Relaxed surfaces of OSr (P-3m1)

Miller indices refer to the conventional cell with roughly a = 3.6 Å, c = 21.1 Å. A slab's termination, or an adsorbate's site, needn't be the most stable one. Unless it was free, the lattice is the bulk crystal's, which may come from another functional.

A (01-12) slab with H2O added as an adsorbate (2 H, 43 O and 42 Sr atoms), relaxed in r2SCAN with the first 66 atoms held:
87
Lattice="7.2359 0 0 0 22.0588 0 0 0 27.1407" pbc="T T F"
Sr 1.809 13.379 6.704
Sr 5.427 13.379 6.704
O 0 15.088 7.065
O 3.618 15.088 7.065
Sr 1.809 16.891 7.633
Sr 5.427 16.891 7.633
O 0 12.221 7.895
O 3.618 12.221 7.895
O 0 18.551 8.198
O 3.618 18.551 8.198
Sr 1.809 20.322 8.768
Sr 5.427 20.322 8.768
Sr 1.809 10.922 9.41
Sr 5.427 10.922 9.41
O 0 22.011 9.369
O 3.618 22.011 9.369
Sr 0 14.24 9.454
Sr 3.618 14.24 9.454
Sr 1.809 1.734 9.892
Sr 5.427 1.734 9.892
O 1.809 16.018 10.017
O 5.427 16.018 10.017
O 0 3.467 10.468
O 3.618 3.467 10.468
Sr 0 17.749 10.593
Sr 3.618 17.749 10.593
O 0 9.893 10.742
O 3.618 9.893 10.742
O 1.809 13.056 10.894
O 5.427 13.056 10.894
Sr 1.809 5.2 11.043
Sr 5.427 5.2 11.043
O 1.809 19.482 11.169
O 5.427 19.482 11.169
O 0 6.931 11.62
O 3.618 6.931 11.62
Sr 0 21.215 11.745
Sr 3.618 21.215 11.745
Sr 1.809 8.709 12.182
Sr 5.427 8.709 12.182
O 1.809 0.89 12.32
O 5.427 0.89 12.32
Sr 0 11.919 12.32
Sr 3.618 11.919 12.32
Sr 1.809 15.13 12.458
Sr 5.427 15.13 12.458
Sr 0 2.624 12.896
Sr 3.618 2.624 12.896
O 0 16.908 13.021
O 3.618 16.908 13.021
O 1.809 4.357 13.472
O 5.427 4.357 13.472
Sr 1.809 18.639 13.597
Sr 5.427 18.639 13.597
O 1.809 10.783 13.746
O 5.427 10.783 13.746
O 0 13.946 13.898
O 3.618 13.946 13.898
Sr 0 6.09 14.047
Sr 3.618 6.09 14.047
O 0 20.372 14.173
O 3.618 20.372 14.173
O 1.809 7.821 14.624
O 5.427 7.821 14.624
Sr 1.809 0.047 14.749
Sr 5.427 0.047 14.749
H 0 16.947 14.081
Sr 0 9.585 15.053
Sr 3.618 9.584 15.053
O 0.001 1.845 15.263
O 3.619 1.842 15.263
Sr 1.814 12.918 15.253
Sr 5.424 12.918 15.253
O 0.002 17.537 15.357
Sr 1.81 3.512 15.875
Sr 5.428 3.512 15.875
H 0.003 16.88 16.054
O 0.002 5.293 16.428
O 3.62 5.293 16.428
O 0.002 11.615 16.662
O 3.621 11.615 16.662
Sr 1.812 6.952 16.99
Sr 5.43 6.952 16.99
O 0.003 8.75 17.503
O 3.621 8.75 17.502
Sr 1.812 10.431 17.847
Sr 5.43 10.431 17.847

A (01-12) slab with H2O added as an adsorbate (2 H, 43 O and 42 Sr atoms), relaxed in r2SCAN with the first 66 atoms held:
87
Lattice="7.2359 0 0 0 22.0588 0 0 0 27.1407" pbc="T T F"
Sr 1.809 13.379 6.704
Sr 5.427 13.379 6.704
O 0 15.088 7.065
O 3.618 15.088 7.065
Sr 1.809 16.891 7.633
Sr 5.427 16.891 7.633
O 0 12.221 7.895
O 3.618 12.221 7.895
O 0 18.551 8.198
O 3.618 18.551 8.198
Sr 1.809 20.322 8.768
Sr 5.427 20.322 8.768
Sr 1.809 10.922 9.41
Sr 5.427 10.922 9.41
O 0 22.011 9.369
O 3.618 22.011 9.369
Sr 0 14.24 9.454
Sr 3.618 14.24 9.454
Sr 1.809 1.734 9.892
Sr 5.427 1.734 9.892
O 1.809 16.018 10.017
O 5.427 16.018 10.017
O 0 3.467 10.468
O 3.618 3.467 10.468
Sr 0 17.749 10.593
Sr 3.618 17.749 10.593
O 0 9.893 10.742
O 3.618 9.893 10.742
O 1.809 13.056 10.894
O 5.427 13.056 10.894
Sr 1.809 5.2 11.043
Sr 5.427 5.2 11.043
O 1.809 19.482 11.169
O 5.427 19.482 11.169
O 0 6.931 11.62
O 3.618 6.931 11.62
Sr 0 21.215 11.745
Sr 3.618 21.215 11.745
Sr 1.809 8.709 12.182
Sr 5.427 8.709 12.182
O 1.809 0.89 12.32
O 5.427 0.89 12.32
Sr 0 11.919 12.32
Sr 3.618 11.919 12.32
Sr 1.809 15.13 12.458
Sr 5.427 15.13 12.458
Sr 0 2.624 12.896
Sr 3.618 2.624 12.896
O 0 16.908 13.021
O 3.618 16.908 13.021
O 1.809 4.357 13.472
O 5.427 4.357 13.472
Sr 1.809 18.639 13.597
Sr 5.427 18.639 13.597
O 1.809 10.783 13.746
O 5.427 10.783 13.746
O 0 13.946 13.898
O 3.618 13.946 13.898
Sr 0 6.09 14.047
Sr 3.618 6.09 14.047
O 0 20.372 14.173
O 3.618 20.372 14.173
O 1.809 7.821 14.624
O 5.427 7.821 14.624
Sr 1.809 0.047 14.749
Sr 5.427 0.047 14.749
H 1.01 16.322 14.572
H 2.61 16.322 14.571
Sr 0.007 9.611 15.049
Sr 3.611 9.61 15.049
Sr 5.427 12.909 15.246
O 1.81 16.283 15.162
O 0 1.819 15.262
O 3.618 1.819 15.262
Sr 1.809 13.065 15.297
Sr 1.809 3.522 15.877
Sr 5.427 3.521 15.877
O 0 5.281 16.425
O 3.618 5.281 16.425
O 3.625 11.637 16.673
O 7.229 11.638 16.674
Sr 1.809 6.973 16.986
Sr 5.427 6.972 16.981
O 0.001 8.756 17.494
O 3.616 8.756 17.494
Sr 5.427 10.445 17.848
Sr 1.809 10.463 17.829

A (01-15) slab (42 O and 42 Sr atoms), relaxed in r2SCAN:
84
Lattice="7.2359 0 0 -1.809 26.3201 0 0 0 22.9533" pbc="T T F"
Sr 0.004 8.781 7.935
O 0.014 10.91 8.721
Sr 1.808 1.725 8.902
Sr 5.422 1.716 8.903
O 3.602 3.646 8.892
O 0.001 3.65 8.88
Sr 1.795 5.295 8.945
Sr 5.428 5.268 8.919
O 3.596 11.339 8.86
Sr 0.002 20.774 8.924
Sr 3.621 20.779 8.924
Sr 0 24.426 8.919
Sr 3.618 24.425 8.919
O 1.808 26.287 8.944
O 5.423 26.288 8.945
O 1.818 19.049 9.033
O 5.424 19.05 9.047
O 1.808 22.65 8.984
O 5.429 22.65 8.982
Sr 0.013 17.069 9.072
Sr 3.616 17.089 9.081
O 5.453 15.441 9.204
O 1.622 7.707 9.338
O 5.624 7.655 9.281
Sr 0.021 13.35 9.29
Sr 3.629 13.534 9.338
O 1.793 15.43 9.321
Sr 1.904 10.438 10.148
Sr 5.348 10.489 10.153
O 5.506 12.919 11
Sr 3.639 7.352 11.076
O 1.766 12.939 11.067
Sr -0.028 7.319 11.211
O 1.811 5.346 11.34
O 5.414 5.34 11.324
O 1.805 1.755 11.406
O 5.426 1.756 11.406
Sr -0.006 3.581 11.474
Sr 3.615 3.585 11.475
Sr 1.812 19.005 11.478
Sr 5.433 19.009 11.479
O 0.001 20.834 11.547
O 3.622 20.835 11.547
Sr 1.811 22.637 11.479
Sr 5.428 22.638 11.479
O 0 24.455 11.477
O 3.618 24.455 11.476
Sr 1.807 26.273 11.474
Sr 5.426 26.273 11.474
O 3.615 17.245 11.613
O 0.013 17.25 11.63
Sr 5.455 15.271 11.743
O 3.661 9.651 11.886
Sr 1.788 15.239 11.878
O -0.079 9.671 11.953
Sr 0.079 12.101 12.8
Sr 3.523 12.152 12.805
O 3.634 7.16 13.632
Sr 1.797 9.057 13.615
O 3.804 14.883 13.615
O -0.026 7.149 13.749
Sr 5.406 9.24 13.664
O -0.197 14.935 13.672
O 0.003 3.54 13.907
O 3.609 3.542 13.92
Sr 1.811 5.501 13.872
Sr 5.414 5.521 13.881
Sr 1.806 1.811 14.03
Sr 5.425 1.816 14.03
Sr -0.001 17.322 14.035
Sr 3.632 17.295 14.008
Sr 0.005 20.874 14.05
O 1.81 22.623 14.009
O 5.431 22.623 14.008
Sr 0 24.486 14.034
Sr 3.618 24.484 14.034
O 1.81 26.26 13.97
O 5.425 26.26 13.971
O 1.831 11.251 14.093
O 1.825 18.944 14.061
O 5.426 18.94 14.073
Sr 3.619 20.865 14.052
O 5.412 11.68 14.232
Sr 5.423 13.81 15.018

A (01-15) slab with H2O added as an adsorbate (2 H, 43 O and 42 Sr atoms), relaxed in r2SCAN with the first 53 atoms held:
87
Lattice="7.2359 0 0 -1.809 26.3201 0 0 0 22.9533" pbc="T T F"
Sr 0.004 8.781 6.685
O 0.014 10.91 7.471
O 3.602 3.646 7.642
O 0.001 3.65 7.63
O 3.596 11.339 7.61
Sr 1.808 1.725 7.652
Sr 5.422 1.716 7.653
Sr 1.795 5.295 7.695
Sr 5.428 5.268 7.669
Sr 0.002 20.774 7.674
Sr 3.621 20.779 7.674
O 1.808 22.65 7.734
O 5.429 22.65 7.732
Sr 0 24.426 7.669
Sr 3.618 24.425 7.669
O 1.808 26.287 7.694
O 5.423 26.288 7.695
Sr 0.013 17.069 7.822
Sr 3.616 17.089 7.831
O 1.818 19.049 7.783
O 5.424 19.05 7.797
O 5.624 7.655 8.031
Sr 0.021 13.35 8.04
O 5.453 15.441 7.954
O 1.622 7.707 8.088
Sr 3.629 13.534 8.088
O 1.793 15.43 8.071
Sr 1.904 10.438 8.898
Sr 5.348 10.489 8.903
Sr 3.639 7.352 9.826
O 1.766 12.939 9.817
O 5.506 12.919 9.75
Sr -0.028 7.319 9.961
O 1.811 5.346 10.09
O 5.414 5.34 10.074
O 1.805 1.755 10.156
O 5.426 1.756 10.156
Sr -0.006 3.581 10.224
Sr 3.615 3.585 10.225
Sr 1.812 19.005 10.228
Sr 5.433 19.009 10.229
Sr 1.811 22.637 10.229
Sr 5.428 22.638 10.229
O 0 24.455 10.227
O 3.618 24.455 10.226
Sr 1.807 26.273 10.224
Sr 5.426 26.273 10.224
O 0.001 20.834 10.297
O 3.622 20.835 10.297
O 3.615 17.245 10.363
O 0.013 17.25 10.38
Sr 5.455 15.271 10.493
Sr 1.788 15.239 10.628
O 3.678 9.658 10.648
O -0.055 9.677 10.708
Sr 0.1 12.113 11.532
Sr 3.611 12.062 11.534
O -0.114 14.844 12.284
O 3.636 7.18 12.385
Sr 1.812 9.083 12.391
Sr 5.448 9.229 12.44
O 3.663 14.729 12.43
O -0.025 7.18 12.507
Sr 1.812 5.507 12.625
Sr 5.414 5.521 12.633
O 0.002 3.568 12.655
O 3.61 3.568 12.668
O 1.809 26.29 12.718
O 5.424 26.29 12.719
Sr 1.806 1.816 12.781
Sr 5.424 1.821 12.781
O 5.422 19.071 12.759
Sr 0.001 20.879 12.797
Sr 3.622 20.906 12.795
O 1.808 22.662 12.751
O 5.43 22.663 12.757
Sr 0 24.491 12.785
Sr 3.618 24.499 12.785
O 1.87 11.311 12.854
Sr -0.069 17.312 12.898
Sr 3.708 17.403 12.924
O 1.825 18.935 12.873
O 5.46 11.71 13.013
H 2.977 14.333 12.987
Sr 5.716 13.874 13.899
O 5.399 16.312 14.566
H 5.388 16.757 15.417

A (01-15) slab with H2O added as an adsorbate (2 H, 43 O and 42 Sr atoms), relaxed in r2SCAN with the first 53 atoms held:
87
Lattice="7.2359 0 0 -1.809 26.3201 0 0 0 22.9533" pbc="T T F"
Sr 0.004 8.781 6.685
O 0.014 10.91 7.471
O 3.602 3.646 7.642
O 0.001 3.65 7.63
O 3.596 11.339 7.61
Sr 1.808 1.725 7.652
Sr 5.422 1.716 7.653
Sr 1.795 5.295 7.695
Sr 5.428 5.268 7.669
Sr 0.002 20.774 7.674
Sr 3.621 20.779 7.674
O 1.808 22.65 7.734
O 5.429 22.65 7.732
Sr 0 24.426 7.669
Sr 3.618 24.425 7.669
O 1.808 26.287 7.694
O 5.423 26.288 7.695
Sr 0.013 17.069 7.822
Sr 3.616 17.089 7.831
O 1.818 19.049 7.783
O 5.424 19.05 7.797
O 5.624 7.655 8.031
Sr 0.021 13.35 8.04
O 5.453 15.441 7.954
O 1.622 7.707 8.088
Sr 3.629 13.534 8.088
O 1.793 15.43 8.071
Sr 1.904 10.438 8.898
Sr 5.348 10.489 8.903
Sr 3.639 7.352 9.826
O 1.766 12.939 9.817
O 5.506 12.919 9.75
Sr -0.028 7.319 9.961
O 1.811 5.346 10.09
O 5.414 5.34 10.074
O 1.805 1.755 10.156
O 5.426 1.756 10.156
Sr -0.006 3.581 10.224
Sr 3.615 3.585 10.225
Sr 1.812 19.005 10.228
Sr 5.433 19.009 10.229
Sr 1.811 22.637 10.229
Sr 5.428 22.638 10.229
O 0 24.455 10.227
O 3.618 24.455 10.226
Sr 1.807 26.273 10.224
Sr 5.426 26.273 10.224
O 0.001 20.834 10.297
O 3.622 20.835 10.297
O 3.615 17.245 10.363
O 0.013 17.25 10.38
Sr 5.455 15.271 10.493
Sr 1.788 15.239 10.628
O -0.002 9.717 10.749
O 3.629 9.691 10.677
Sr 0.021 12.237 11.529
Sr 3.613 12.267 11.501
O 3.769 14.725 12.222
O -0.141 14.755 12.269
O 3.605 7.197 12.377
Sr 1.809 9.008 12.352
Sr 5.426 9.285 12.416
O 0.012 7.195 12.496
Sr 1.812 5.462 12.632
Sr 5.417 5.524 12.63
O -0.001 3.596 12.654
O 3.615 3.595 12.668
O 5.425 19.056 12.745
O 1.808 26.313 12.718
O 5.426 26.312 12.719
Sr 1.807 1.792 12.779
Sr 5.425 1.806 12.781
Sr -0.001 20.845 12.793
Sr 3.621 20.844 12.794
O 1.808 22.672 12.751
O 5.428 22.673 12.756
Sr 0 24.465 12.784
Sr 3.618 24.468 12.784
Sr -0.071 17.286 12.882
Sr 3.688 17.279 12.858
O 1.813 18.928 12.852
O 5.407 11.679 12.983
O 1.842 11.3 13.082
Sr 5.426 14.028 13.799
H 1.908 11.735 13.934
O 5.408 16.369 14.584
H 5.398 16.907 15.378
